Relaxed crystal structures

Pd17In4Se4 (I4/m), relaxed in r2SCAN:
{"group": "I4/m", "cell": {"a": 14.503, "c": 3.989}, "sites": [["Pd", "2a", 0, 0, 0], ["Pd", "8h", 0.047, 0.2695, 0], ["Pd", "8h", 0.1974, 0.4108, 0], ["Pd", "8h", 0.2524, 0.6857, 0], ["Pd", "8h", 0.3644, 0.5212, 0], ["In", "8h", 0.1137, 0.838, 0], ["Se", "8h", 0.1261, 0.5749, 0]]}

Pd2PbBi (Cm), relaxed in r2SCAN:
{"group": "Cm", "cell": {"a": 7.271, "b": 8.727, "c": 5.625, "beta": 108.38}, "sites": [["Pd", "2a", 0, 0, 0], ["Pd", "2a", 0.4081, 0, 0.9884], ["Pd", "4b", 0.0466, 0.2566, 0.3382], ["Pb", "2a", 0.3189, 0, 0.4573], ["Pb", "2a", 0.8335, 0, 0.455], ["Bi", "4b", 0.1814, 0.2751, 0.8926]]}

ErPdP (Pnma), relaxed in r2SCAN:
{"group": "Pnma", "cell": {"a": 6.867, "b": 3.965, "c": 7.685}, "sites": [["Er", "4c", 0.032, 0.25, 0.1887], ["Pd", "4c", 0.1484, 0.25, 0.5616], ["P", "4c", 0.2475, 0.25, 0.8773]]}

YPdSi (Pmmn), relaxed in r2SCAN:
{"group": "Pmmn", "origin": 2, "cell": {"a": 4.322, "b": 13.996, "c": 7.437}, "sites": [["Y", "2a", 0.25, 0.25, 0.1995], ["Y", "2b", 0.25, 0.75, 0.2081], ["Y", "4e", 0.25, 0.002, 0.2891], ["Pd", "4e", 0.25, 0.1419, 0.5762], ["Pd", "4e", 0.25, 0.5947, 0.9186], ["Si", "4e", 0.25, 0.1036, 0.9077], ["Si", "4e", 0.25, 0.6576, 0.5904]]}
